Relaxed structures from a DFT study of the (311) twin boundary in rutile TiO2

They can include metastable forms and reference structures, such as a clean host or a free molecule. Learned potentials proposed many of the starting structures, and made any amorphous part.

One form of the boundary (92 O and 46 Ti atoms), relaxed in r2SCAN:
138
Lattice="5.4632 0 0 0.6745 8.7566 0 -1.4693 2.1134 30.3563" pbc="T T T"
Ti 0 0 0
O 5.441 1.937 0.162
O 3.432 6.547 0.308
Ti 4.922 5.445 0.604
O 1.092 4.324 1.026
O 3.906 0.173 1.149
Ti 3.973 2.131 1.411
O 3.832 4.052 1.438
O 1.842 8.648 1.617
Ti 3.389 7.587 1.924
O 4.997 6.451 2.306
O 2.318 2.276 2.454
Ti 2.207 4.204 2.586
O 2.265 6.162 2.802
O 5.071 1.995 2.913
Ti 1.163 0.929 3.313
O 3.399 8.564 3.634
O 0.754 4.411 3.814
Ti 0.651 6.38 3.826
O 3.487 4.062 4.134
O 0.682 8.287 4.139
Ti 5.059 3.048 4.776
O 1.169 1.927 4.961
O 4.537 6.496 4.97
Ti 4.529 8.515 5.239
O 3.918 1.589 5.428
Ti 3.379 5.191 5.593
O 1.795 6.261 5.615
O 4.831 4.032 6.253
O 2.986 8.595 6.381
Ti 2.208 1.854 6.65
O 2.348 3.743 6.683
O 5.541 7.997 6.939
Ti 1.779 7.282 7.174
O 3.513 5.915 7.561
O 0.776 1.646 7.721
O 3.527 2.046 8.112
Ti 3.479 4.048 8.196
O 0.827 6.154 8.406
Ti 4.598 7.317 8.645
O 2.859 8.012 8.911
Ti 5.109 1.797 9.12
O 5.097 3.744 9.151
O 0.206 8.629 9.499
O 2.326 4.078 9.6
Ti 0.686 5.182 10.005
O 4.559 6.208 10.227
O 1.207 1.6 10.413
Ti 1.933 8.457 10.576
O 3.904 1.937 10.908
O 1.839 6.487 10.87
Ti 2.308 2.943 11.3
O 0.771 4.085 11.638
O 3.442 8.28 11.684
Ti 3.395 6.31 11.96
O 3.502 4.403 12.067
O 0.714 8.553 12.203
Ti 4.017 0.936 12.481
O 2.368 2.005 12.922
O 5.04 6.164 13.044
Ti 5.075 4.219 13.198
O -0.361 2.279 13.381
O 2.314 6.454 13.526
Ti 0.672 7.548 13.889
O 4.628 8.641 14.22
O 1.166 4.058 14.371
Ti 1.213 2.121 14.562
O 1.901 8.935 14.683
O 3.9 4.329 14.819
Ti 2.334 5.435 15.178
O 0.769 6.541 15.537
O 2.767 1.935 15.673
Ti 3.455 8.749 15.794
O 3.503 6.812 15.986
O 0.041 2.229 16.136
Ti 3.996 3.322 16.467
O 2.354 4.416 16.831
O 5.029 8.591 16.976
Ti -0.407 6.651 17.158
O -0.371 4.706 17.312
O 2.301 8.865 17.434
Ti 0.651 9.934 17.876
O 3.954 2.317 18.153
O 1.166 6.467 18.289
Ti 1.273 4.56 18.396
O 1.226 2.59 18.672
O 3.898 6.785 18.718
Ti 2.361 7.927 19.057
O 0.765 8.933 19.449
O 2.829 4.383 19.486
Ti 2.736 2.413 19.78
O 3.462 9.27 19.943
O 0.109 4.662 20.129
Ti 3.982 5.688 20.351
O 2.342 6.792 20.756
O 4.463 2.241 20.858
O -0.429 7.126 21.205
Ti -0.441 9.073 21.236
O 1.809 2.858 21.446
Ti 0.07 3.553 21.712
O 3.842 4.716 21.951
Ti 1.189 6.822 22.16
O 1.142 8.824 22.244
O 3.892 9.224 22.635
O 1.155 4.955 22.796
Ti 2.889 3.588 23.183
O -0.873 2.873 23.417
O 2.321 7.127 23.673
Ti 2.46 9.016 23.706
O 1.682 2.276 23.975
O -0.163 6.838 24.103
O 2.874 4.609 24.742
Ti 1.289 5.679 24.763
O 0.751 9.281 24.928
Ti 0.14 2.355 25.118
O 0.131 4.374 25.387
O 3.5 8.943 25.395
Ti -0.391 7.822 25.58
O 3.986 2.583 26.217
O 1.181 6.808 26.223
Ti 4.018 4.49 26.53
O 3.914 6.459 26.542
O 1.27 2.307 26.723
Ti 3.505 9.941 27.043
O -0.402 8.876 27.443
O 2.404 4.708 27.554
Ti 2.461 6.666 27.77
O 2.351 8.594 27.902
O -0.328 4.419 28.05
Ti 1.279 3.283 28.433
O 2.826 2.222 28.739
O 0.837 6.818 28.918
Ti 0.696 8.739 28.946
O 0.763 10.697 29.207
O 3.577 6.546 29.33
Ti -0.254 5.425 29.752
O 1.236 4.323 30.048
O -0.773 8.933 30.195

One form of the boundary (92 O and 46 Ti atoms), relaxed in r2SCAN:
138
Lattice="5.4632 0 0 0.6745 8.7566 0 2.3206 -2.1389 30.3957" pbc="T T T"
Ti 0 0 0
O 2.233 7.647 0.36
O 5.032 3.493 0.494
Ti 5.069 5.443 0.718
O 4.966 7.371 0.807
O 2.298 3.223 0.969
Ti 3.916 2.103 1.351
O 5.437 1.015 1.654
O 3.442 5.603 1.803
Ti 3.368 7.533 1.912
O 2.704 0.726 2.101
O 0.712 5.301 2.256
Ti 2.247 4.224 2.524
O 3.845 3.119 2.986
O 1.84 7.713 3.105
Ti 1.215 0.909 3.328
O 1.128 2.863 3.502
O 4.57 7.431 3.542
Ti 6.18 6.43 4.065
O 5.014 1.061 4.342
O 2.292 5.282 4.319
Ti 5.013 3.042 4.552
O 2.267 0.732 4.837
O 5.016 4.909 4.761
Ti 3.794 -0.174 5.032
O 6.041 7.251 5.63
O 3.407 3.124 5.68
Ti 3.397 5.252 5.796
O 3.569 7.052 6.128
O 5.898 2.639 6.33
O 4.295 0.387 6.96
Ti 2.203 2.76 6.993
O 2.141 4.691 7.105
O 4.939 5.337 7.497
Ti 4.969 7.238 7.492
O 1.596 0.877 7.733
Ti 5.164 1.715 7.914
O 3.639 2.68 8.367
O 6.59 7.02 8.451
Ti 6.389 5.089 8.623
O 1.08 3.141 8.788
O 3.794 7.395 8.959
Ti 1.544 -0.18 9.192
O 5.323 0.727 9.587
O 2.622 4.937 9.813
Ti 2.645 3.067 10.086
O 2.62 1.046 10.216
O 5.339 5.2 10.259
Ti 3.683 6.325 10.638
O 2.213 7.415 10.993
O 4.21 2.822 11.11
Ti 4.207 0.847 11.256
O 4.948 7.699 11.434
O 1.458 3.114 11.578
Ti 5.366 4.265 11.938
O 3.802 5.327 12.288
O 5.798 0.72 12.41
Ti 6.534 7.551 12.541
O 6.535 5.589 12.742
O 3.067 0.994 12.883
Ti 1.479 2.097 13.26
O 5.4 3.203 13.603
O 2.596 7.362 13.744
Ti 2.612 5.427 13.931
O 2.669 3.481 14.039
O 5.328 7.636 14.182
Ti 3.137 -0.033 14.508
O 1.527 1.099 14.903
O 4.193 5.249 15.042
Ti 4.229 3.309 15.198
O 4.265 1.369 15.354
O 6.931 5.519 15.492
Ti 5.322 6.651 15.888
O 3.13 -1.019 16.214
O 5.789 3.136 16.357
Ti 5.846 1.191 16.464
O 5.862 -0.744 16.652
O 3.059 3.415 16.793
Ti 6.979 4.521 17.136
O 5.391 5.624 17.513
O 1.923 1.028 17.654
Ti 1.924 -0.934 17.854
O 2.66 5.898 17.986
O 4.656 1.29 18.107
Ti 3.092 2.353 18.457
O 7 3.503 18.818
O 3.51 -1.081 18.962
Ti 4.252 5.77 19.14
O 4.248 3.796 19.286
O 6.246 -0.798 19.403
Ti 4.775 0.293 19.757
O 3.12 1.417 20.137
O 5.838 5.572 20.18
Ti 5.813 3.551 20.31
O 5.836 1.681 20.582
O 3.136 5.891 20.809
Ti 6.914 6.797 21.203
O 4.665 -0.777 21.436
O 7.378 3.477 21.608
Ti 2.069 1.529 21.773
O 1.868 -0.402 21.944
O 4.82 3.938 22.029
Ti 3.295 4.902 22.482
O 6.862 5.741 22.663
Ti 3.489 -0.62 22.903
O 3.519 1.281 22.899
O 6.317 1.927 23.29
Ti 6.255 3.857 23.403
O 4.163 6.231 23.435
O 2.561 3.979 24.066
O 4.889 -0.435 24.268
Ti 5.062 1.366 24.599
O 5.051 3.494 24.716
O 2.418 -0.633 24.766
Ti 4.664 6.792 25.364
O 3.442 1.708 25.635
O 6.191 5.886 25.559
Ti 3.445 3.576 25.844
O 6.166 1.336 26.077
O 3.444 5.557 26.054
Ti 2.279 0.188 26.331
O 3.888 -0.813 26.853
O 7.33 3.755 26.894
Ti 7.244 5.709 27.068
O 6.619 -1.095 27.291
O 4.613 3.499 27.41
Ti 6.211 2.393 27.872
O 7.746 1.317 28.14
O 5.755 5.892 28.295
Ti 5.091 -0.916 28.483
O 5.017 1.015 28.592
O 3.022 5.603 28.741
Ti 4.542 4.515 29.045
O 6.16 3.395 29.426
O 3.493 -0.753 29.588
Ti 3.389 1.175 29.677
O 3.426 3.124 29.901
O 6.226 -1.029 30.036

One form of the boundary (92 O and 46 Ti atoms), relaxed in r2SCAN:
138
Lattice="5.4632 0 0 0.6745 8.7566 0 1.4704 -2.1108 30.3569" pbc="T T T"
Ti 2.732 0 0
O 4.971 7.65 0.359
O 2.299 3.5 0.495
Ti 2.283 5.441 0.616
O 2.238 7.38 0.807
O 5.025 3.207 0.958
Ti 1.071 2.114 1.291
O 2.712 1.02 1.652
O 0.712 5.601 1.797
Ti 6.147 7.542 1.977
O 5.437 0.729 2.133
O 3.44 5.327 2.255
Ti 5.087 4.257 2.698
O 1.112 3.119 2.974
O 4.574 7.726 3.11
Ti 3.793 0.875 3.219
O 3.84 2.846 3.493
O 1.843 7.408 3.539
Ti 3.379 6.267 3.877
O 2.237 1.052 4.307
O 4.976 5.26 4.27
Ti 2.33 3.023 4.602
O 2.279 4.923 4.764
O 4.956 0.774 4.95
Ti 1.083 -0.252 5.172
O 3.398 7.4 5.577
O 0.603 3.195 5.679
O 6.169 7.066 6.026
Ti 6.181 5.119 6.057
O 3.257 2.579 6.267
Ti 4.996 1.883 6.534
O 1.224 0.72 6.771
Ti 4.55 7.369 6.981
O 4.599 5.368 7.064
O 1.848 4.97 7.456
O 3.911 0.482 7.616
Ti 2.177 1.847 8.004
O 5.938 2.563 8.237
Ti 3.28 5.176 8.527
O 3.42 7.065 8.494
O 3.384 3.161 8.796
O 5.904 7.355 8.925
Ti 3.778 -0.243 9.584
O 2.192 0.827 9.563
O 4.99 4.912 9.749
Ti 4.926 3.081 9.939
O 4.935 1.062 10.208
O 2.241 5.25 10.217
Ti 6.131 6.37 10.401
O 1.08 2.853 11.038
O 4.559 7.385 11.044
Ti 1.049 0.946 11.352
O 1.827 7.734 11.364
O 3.797 3.13 11.544
Ti 2.236 4.251 11.865
O 6.143 5.317 12.265
O 2.662 0.728 12.376
Ti 3.279 7.526 12.591
O 3.39 5.599 12.724
O 5.394 1.017 12.872
Ti 3.787 2.152 13.255
O 2.24 3.215 13.561
O 4.904 7.374 13.74
Ti 5.046 5.454 13.768
O 4.978 3.495 14.029
O 2.164 7.647 14.152
Ti 5.319 0.01 14.574
O 3.83 1.113 14.87
O 6.514 5.26 15.017
Ti 1.072 3.323 15.178
O 1.094 1.386 15.34
O 3.778 5.532 15.487
Ti 2.289 6.636 15.783
O 5.444 -1.001 16.205
O 2.63 3.15 16.327
O 2.704 -0.729 16.617
Ti 2.562 1.192 16.589
O 5.369 3.431 16.796
Ti 3.821 4.494 17.102
O 2.214 5.629 17.485
O 4.218 1.047 17.633
Ti 4.329 -0.88 17.766
O 4.946 5.918 17.981
O 1.465 1.329 18.092
Ti 5.372 2.395 18.492
O 3.811 3.516 18.813
O 5.781 -1.088 18.993
Ti 6.559 5.699 19.005
O 3.049 -0.739 19.313
O 6.528 3.793 19.319
Ti 1.477 0.276 19.955
O 5.367 1.396 20.14
O 2.673 5.583 20.149
Ti 2.682 3.565 20.418
O 2.618 1.734 20.608
O 5.416 5.819 20.794
Ti 3.831 6.889 20.773
O 1.704 -0.709 21.431
O 4.224 3.485 21.561
Ti 4.328 1.47 21.83
O 4.188 -0.419 21.863
O 1.67 4.083 22.12
Ti 5.431 4.799 22.353
O 3.697 6.164 22.741
O 5.76 1.676 22.901
O 3.009 1.277 23.293
Ti 3.058 -0.724 23.376
O 6.384 5.926 23.586
Ti 2.613 4.763 23.823
O 4.351 4.067 24.09
O 1.439 -0.421 24.331
Ti 1.427 1.526 24.3
O 7.005 3.451 24.678
O 4.21 -0.755 24.78
Ti 6.525 6.898 25.185
O 2.652 5.872 25.407
O 5.329 1.723 25.593
Ti 5.278 3.623 25.755
O 5.371 5.593 26.05
O 2.633 1.386 26.087
Ti 4.229 0.379 26.48
O 5.765 -0.762 26.818
O 3.768 3.8 26.864
Ti 3.815 5.771 27.138
O 3.034 -1.08 27.247
O 6.496 3.527 27.383
Ti 2.521 2.388 27.659
O 4.168 1.318 28.102
O 2.171 5.916 28.224
Ti 1.461 -0.896 28.38
O 6.896 1.045 28.56
O 4.896 5.626 28.705
Ti 6.537 4.532 29.066
O 2.583 3.439 29.399
O 5.37 -0.735 29.549
Ti 5.325 1.205 29.741
O 5.31 3.146 29.862
O 2.637 -1.004 29.997

One form of the boundary (92 O and 46 Ti atoms), relaxed in r2SCAN:
138
Lattice="5.4632 0 0 0.6745 8.7566 0 -0.8932 2.4487 30.4392" pbc="T T T"
Ti 2.732 0 0
O 2.706 1.939 0.156
O 0.692 6.528 0.31
Ti 2.299 5.434 0.682
O 3.84 4.34 1.001
O 1.152 0.168 1.13
Ti 1.136 2.11 1.297
O 1.105 4.05 1.476
O 4.561 8.635 1.611
Ti 0.637 7.57 1.919
O 2.247 6.456 2.319
O 5.036 2.28 2.442
Ti 5.013 4.21 2.62
O 4.96 6.178 2.832
O 2.298 1.948 2.877
Ti 3.923 0.914 3.359
O 0.662 8.569 3.62
O 3.375 4.386 3.688
Ti 3.395 6.333 3.905
O 0.627 4.103 4.219
O 3.415 8.249 4.185
Ti 2.298 2.986 4.479
O 3.84 1.967 4.896
O 1.713 6.509 4.958
Ti 1.805 8.461 5.239
O 1.138 1.609 5.372
O 4.353 5.953 5.674
Ti 0.602 5.238 5.796
O 2.193 3.975 6.13
O 5.678 8.639 6.35
Ti 5.291 1.98 6.745
O 4.933 3.814 6.824
O 2.708 8.14 6.944
Ti 3.368 4.795 7.262
O 1.377 5.902 7.496
O 3.719 1.497 7.718
Ti 4.419 8.37 7.658
O 1.014 1.921 8.107
O 3.845 6.323 8.353
Ti 1.929 7.216 8.623
O 2.956 3.876 8.842
O 0.392 8.159 9
Ti 2.46 2.039 9.207
O 3.338 8.723 9.4
O 5.366 4.282 9.758
Ti 3.874 5.351 10.136
O 2.109 6.302 10.289
O 4.221 1.777 10.413
Ti 4.851 8.708 10.718
O 1.512 2.104 10.868
O 4.86 6.675 10.929
Ti -0.086 3.18 11.138
O 3.737 4.218 11.656
O 1.018 8.456 11.734
Ti 1.06 6.498 11.965
O 1.046 4.565 12.16
O 3.727 8.739 12.236
Ti 1.461 1.061 12.654
O -0.063 2.151 12.966
O 2.603 6.334 13.076
Ti 2.597 4.352 13.227
O 2.655 2.441 13.428
O 5.336 6.63 13.565
Ti 3.764 7.71 13.943
O 2.183 8.817 14.246
O 4.195 4.217 14.403
Ti 4.288 2.305 14.507
O 4.916 9.098 14.724
O 1.464 4.502 14.877
Ti -0.109 5.603 15.22
O 3.78 6.703 15.562
O 0.329 2.107 15.715
Ti 0.956 8.9 15.932
O 1.049 6.988 16.036
O 3.062 2.389 16.193
Ti 1.48 3.495 16.497
O -0.091 4.576 16.874
O 2.59 8.765 17.011
Ti 2.647 6.853 17.212
O 2.641 4.871 17.363
O 5.308 9.054 17.473
Ti 3.784 10.145 17.785
O 1.517 2.466 18.204
O 4.199 6.64 18.279
Ti 4.185 4.707 18.474
O 4.226 2.75 18.705
O 1.508 6.987 18.783
Ti 5.331 8.025 19.302
O 0.384 4.531 19.51
O 3.733 9.101 19.572
Ti 0.394 2.497 19.721
O 1.023 9.429 20.026
O 3.136 4.903 20.15
Ti 1.37 5.854 20.303
O -0.122 6.923 20.682
O 1.906 2.483 21.039
Ti 2.785 9.166 21.233
O 4.852 3.046 21.439
O 2.289 7.33 21.597
Ti 3.316 3.989 21.816
O 1.399 4.883 22.086
O 4.23 9.284 22.332
O 1.525 9.708 22.721
Ti 0.825 2.835 22.782
O 3.868 5.304 22.943
Ti 1.876 6.41 23.177
O 2.537 3.065 23.495
O 0.312 7.391 23.615
Ti -0.047 9.225 23.694
O -0.434 2.567 24.089
O 3.051 7.23 24.309
Ti 4.643 5.967 24.643
O 0.891 5.252 24.765
O 4.106 9.596 25.067
Ti 3.44 2.744 25.201
O 3.532 4.696 25.481
O 1.405 9.238 25.543
Ti 2.947 8.22 25.96
O 4.618 7.102 26.22
O 1.83 2.956 26.254
Ti 1.85 4.872 26.534
O 4.583 2.636 26.819
O 1.87 6.82 26.751
Ti 1.322 10.291 27.08
O 0.285 5.027 27.607
O 2.946 9.257 27.562
Ti 0.231 6.995 27.82
O 0.209 8.926 27.997
O 2.998 4.75 28.12
Ti 4.607 3.635 28.52
O 0.684 2.57 28.828
O 4.14 7.156 28.963
Ti 4.109 9.095 29.142
O 4.092 11.038 29.309
O 1.405 6.865 29.438
Ti 2.946 5.771 29.758
O 4.553 4.678 30.129
O 2.539 9.267 30.284
